Relaxed structures: Im-3m W(110) on C2/m AlNbO4(001)

13 cells of W(110) on 4 of AlNbO4(001), with [1-1-5] along [130]; the film is strained by +1.8% and −2.7% in the plane and +0.4% along its normal. The learned potential PET-MAD placed the film on the substrate, for up to three pairs of terminations. DFT then relaxed up to 6 Å on each side of the interface, with the rest of the substrate held and the rest of the film rigid, and the same atoms of each slab alone.

The interface (Al24Nb24O96W78), relaxed in r2SCAN+rVV10:
222
Lattice="-5.6323 6.0536 0 -9.3872 -6.0536 0 0 0 43.2" pbc="T T F"
O -11.266 -4.011 6.58
O -7.511 -4.011 6.58
O -9.388 2.042 6.58
O -5.633 2.042 6.58
O -13.142 -1.78 6.713
O -9.387 -1.78 6.713
O -5.632 -1.78 6.713
O -7.51 4.274 6.713
O -11.264 -0.225 6.836
O -7.51 -0.225 6.836
O -3.755 -0.225 6.836
O -5.632 5.829 6.836
Al -11.264 -2.213 6.96
Al -7.509 -2.213 6.96
Al -3.754 -2.213 6.96
Al -5.632 3.841 6.96
Nb -13.143 0.303 7.227
Nb -9.388 0.303 7.227
Nb -5.633 0.303 7.227
Nb -1.878 0.303 7.227
O -11.266 -2.315 8.75
O -7.511 -2.315 8.75
O -3.756 -2.315 8.75
O -5.633 3.739 8.75
O -13.143 0.436 9.016
O -9.389 0.436 9.016
O -5.634 0.436 9.016
O -1.879 0.436 9.016
Nb -11.267 -2.171 10.533
Nb -7.513 -2.171 10.533
Nb -3.758 -2.171 10.533
Nb -5.635 3.883 10.533
O -13.144 -1.645 10.731
O -9.389 -1.645 10.731
O -5.634 -1.645 10.731
O -7.511 4.408 10.731
Al -13.142 0.291 10.866
Al -9.387 0.291 10.866
Al -5.632 0.291 10.866
Al -1.877 0.291 10.866
O -11.266 -3.939 11.121
O -7.511 -3.939 11.121
O -11.264 -0.053 11.089
O -7.509 -0.053 11.089
O -3.754 -0.053 11.089
O -9.388 2.115 11.121
O -5.633 2.115 11.121
O -5.632 6.001 11.089
O -11.265 -2.005 12.816
O -7.51 -2.005 12.816
O -3.755 -2.005 12.816
O -13.142 0.173 12.847
O -9.387 0.173 12.847
O -5.632 0.173 12.847
O -1.877 0.173 12.847
O -5.632 4.049 12.816
Al -11.265 -0.178 13.057
Al -7.51 -0.178 13.057
Al -3.755 -0.178 13.057
Al -5.632 5.876 13.057
O -9.387 -4.296 13.225
O -11.265 1.757 13.225
O -7.51 1.758 13.225
O -3.755 1.757 13.225
Nb -11.265 -3.77 13.432
Nb -7.51 -3.77 13.432
Nb -9.387 2.283 13.432
Nb -5.632 2.283 13.432
O -11.265 -0.332 14.884
O -7.51 -0.332 14.884
O -3.755 -0.332 14.884
O -5.632 5.721 14.884
O -11.265 -3.629 15.219
O -7.51 -3.629 15.219
O -9.387 2.424 15.219
O -5.632 2.424 15.219
Nb -11.265 -0.191 16.671
Nb -7.51 -0.191 16.671
Nb -3.755 -0.191 16.671
Nb -5.632 5.863 16.671
O -13.142 0.335 16.878
O -9.387 0.335 16.878
O -5.632 0.335 16.878
O -1.877 0.335 16.878
Al -11.265 -3.784 17.046
Al -7.51 -3.784 17.046
Al -9.387 2.27 17.046
Al -5.632 2.27 17.046
O -9.387 -4.134 17.256
O -11.265 -1.957 17.287
O -7.51 -1.957 17.287
O -3.755 -1.957 17.287
O -11.265 1.919 17.256
O -7.51 1.919 17.256
O -3.755 1.919 17.256
O -5.632 4.097 17.287
O -11.264 -0.056 18.94
O -7.507 -0.038 18.93
O -3.762 -0.009 18.896
O -11.272 -3.891 19.048
O -7.517 -3.908 19.023
O -9.371 2.124 19.037
O -5.63 2.167 18.981
O -5.647 6.042 18.998
Al -11.254 1.749 19.301
Al -7.481 1.774 19.272
Al -3.784 1.799 19.261
Al -9.386 -4.255 19.355
O -5.613 -2.39 19.415
O -7.525 3.709 19.394
O -3.786 3.751 19.409
O -9.389 -2.303 19.465
Nb -7.494 -1.807 19.519
Nb -3.758 -1.781 19.504
Nb -11.283 -1.806 19.574
Nb -5.661 4.271 19.579
O -11.303 1.379 21.101
O -7.199 1.558 21.072
O -3.885 1.661 21.097
O -9.331 -4.319 21.207
O -3.763 -1.272 21.217
O -7.317 -1.528 21.282
O -11.42 -1.615 21.369
O -5.827 4.533 21.36
O -9.254 2.463 22.202
Al -3.807 -1.889 22.864
Nb -10.788 1.449 22.879
Nb -4.002 1.573 22.929
Nb -7.524 1.849 22.862
Nb -8.875 -4.279 23.021
Al -7.006 -1.537 22.998
Al -11.862 -1.688 23.067
Al -5.876 4.54 23.138
O -5.531 -2.5 23.252
O -5.625 2.638 23.289
O -2.412 2.562 23.328
O -8.484 -2.39 23.424
O -13.514 -1.235 23.423
O -6.699 0.138 23.361
O -12.706 1.299 23.41
O -4.013 -0.236 23.468
O -7.706 3.922 23.456
O -10.643 -0.482 23.684
O -0.667 0.255 23.67
W -9.6 0.713 25.446
W -5.478 -2.535 25.498
W -8.263 -2.151 25.538
W -4.122 -0.172 25.542
W -6.93 0.184 25.476
W -12.47 1.202 25.55
W -5.578 2.551 25.525
W -8.367 3.053 25.536
W -13.641 -1.173 25.557
W -1.417 -0.678 25.558
W -2.844 2.196 25.595
W -9.568 -4.47 25.699
W -10.946 -1.53 25.69
W -3.454 -1.637 27.739
W -6.19 -1.163 27.734
W -7.627 1.635 27.722
W -10.373 2.095 27.717
W -6.333 3.961 27.748
W -7.488 -3.49 27.769
W -10.229 -3.017 27.824
W -8.915 -0.686 27.76
W -11.669 -0.208 27.783
W -14.425 0.212 27.798
W -2.176 0.693 27.781
W -4.898 1.167 27.755
W -3.593 3.498 27.789
W -9.515 -4.421 30.019
W -5.464 -2.558 29.996
W -8.204 -2.087 30.016
W -10.954 -1.622 30.025
W -13.702 -1.162 30.021
W -1.434 -0.703 30.006
W -4.176 -0.235 30.005
W -6.911 0.236 29.999
W -9.647 0.706 29.994
W -12.399 1.174 30.013
W -2.877 2.096 30.023
W -5.617 2.559 30.005
W -8.36 3.027 29.99
W -7.491 -3.492 32.257
W -10.235 -3.026 32.257
W -3.447 -1.629 32.257
W -6.191 -1.164 32.257
W -8.935 -0.698 32.257
W -11.679 -0.232 32.257
W -14.423 0.233 32.257
W -2.147 0.699 32.257
W -4.891 1.165 32.257
W -7.635 1.63 32.257
W -10.379 2.096 32.257
W -3.591 3.493 32.257
W -6.335 3.959 32.257
W -9.511 -4.425 34.492
W -5.467 -2.562 34.492
W -8.211 -2.096 34.492
W -10.955 -1.631 34.492
W -13.699 -1.165 34.492
W -1.424 -0.699 34.492
W -4.168 -0.234 34.492
W -6.912 0.232 34.492
W -9.655 0.698 34.492
W -12.399 1.163 34.492
W -2.868 2.095 34.492
W -5.612 2.56 34.492
W -8.356 3.026 34.492
W -7.49 -3.495 36.651
W -10.233 -3.029 36.651
W -3.446 -1.632 36.651
W -6.19 -1.167 36.651
W -8.934 -0.701 36.651
W -11.678 -0.235 36.651
W -14.422 0.23 36.651
W -2.146 0.696 36.651
W -4.89 1.162 36.651
W -7.634 1.628 36.651
W -10.378 2.093 36.651
W -3.59 3.49 36.651
W -6.334 3.956 36.651

The strained slab of Im-3m W(110) alone (W78), relaxed in r2SCAN+rVV10:
78
Lattice="-5.6323 6.0536 0 -9.3872 -6.0536 0 0 0 25.6" pbc="T T F"
W -9.531 -4.465 7.255
W -5.487 -2.603 7.255
W -8.231 -2.137 7.255
W -10.975 -1.672 7.255
W -13.719 -1.206 7.255
W -1.444 -0.74 7.255
W -4.188 -0.275 7.255
W -6.931 0.191 7.255
W -9.676 0.657 7.255
W -12.419 1.122 7.255
W -2.888 2.054 7.255
W -5.632 2.519 7.255
W -8.376 2.985 7.255
W -7.51 -3.534 9.425
W -10.254 -3.068 9.425
W -3.466 -1.671 9.425
W -6.21 -1.206 9.425
W -8.954 -0.74 9.425
W -11.698 -0.274 9.425
W -14.442 0.192 9.425
W -2.166 0.657 9.425
W -4.91 1.123 9.425
W -7.654 1.588 9.425
W -10.398 2.054 9.425
W -3.611 3.451 9.425
W -6.354 3.917 9.425
W -9.532 -4.465 11.678
W -5.488 -2.602 11.678
W -8.232 -2.137 11.678
W -10.976 -1.671 11.678
W -13.72 -1.205 11.678
W -1.444 -0.74 11.678
W -4.188 -0.274 11.678
W -6.932 0.192 11.678
W -9.676 0.657 11.678
W -12.42 1.123 11.678
W -2.889 2.054 11.678
W -5.632 2.52 11.678
W -8.376 2.986 11.678
W -7.51 -3.533 13.924
W -10.254 -3.068 13.924
W -3.466 -1.671 13.924
W -6.21 -1.205 13.924
W -8.954 -0.739 13.924
W -11.698 -0.274 13.924
W -14.442 0.192 13.924
W -2.167 0.658 13.924
W -4.91 1.123 13.924
W -7.654 1.589 13.924
W -10.398 2.055 13.924
W -3.611 3.452 13.924
W -6.355 3.917 13.924
W -9.53 -4.466 16.159
W -5.487 -2.604 16.159
W -8.231 -2.138 16.159
W -10.975 -1.672 16.159
W -13.719 -1.206 16.159
W -1.443 -0.741 16.159
W -4.187 -0.275 16.159
W -6.931 0.191 16.159
W -9.675 0.656 16.159
W -12.419 1.122 16.159
W -2.887 2.053 16.159
W -5.631 2.519 16.159
W -8.375 2.984 16.159
W -7.509 -3.536 18.318
W -10.253 -3.071 18.318
W -3.465 -1.674 18.318
W -6.209 -1.208 18.318
W -8.953 -0.742 18.318
W -11.697 -0.277 18.318
W -14.441 0.189 18.318
W -2.166 0.655 18.318
W -4.91 1.12 18.318
W -7.653 1.586 18.318
W -10.397 2.052 18.318
W -3.61 3.449 18.318
W -6.354 3.914 18.318
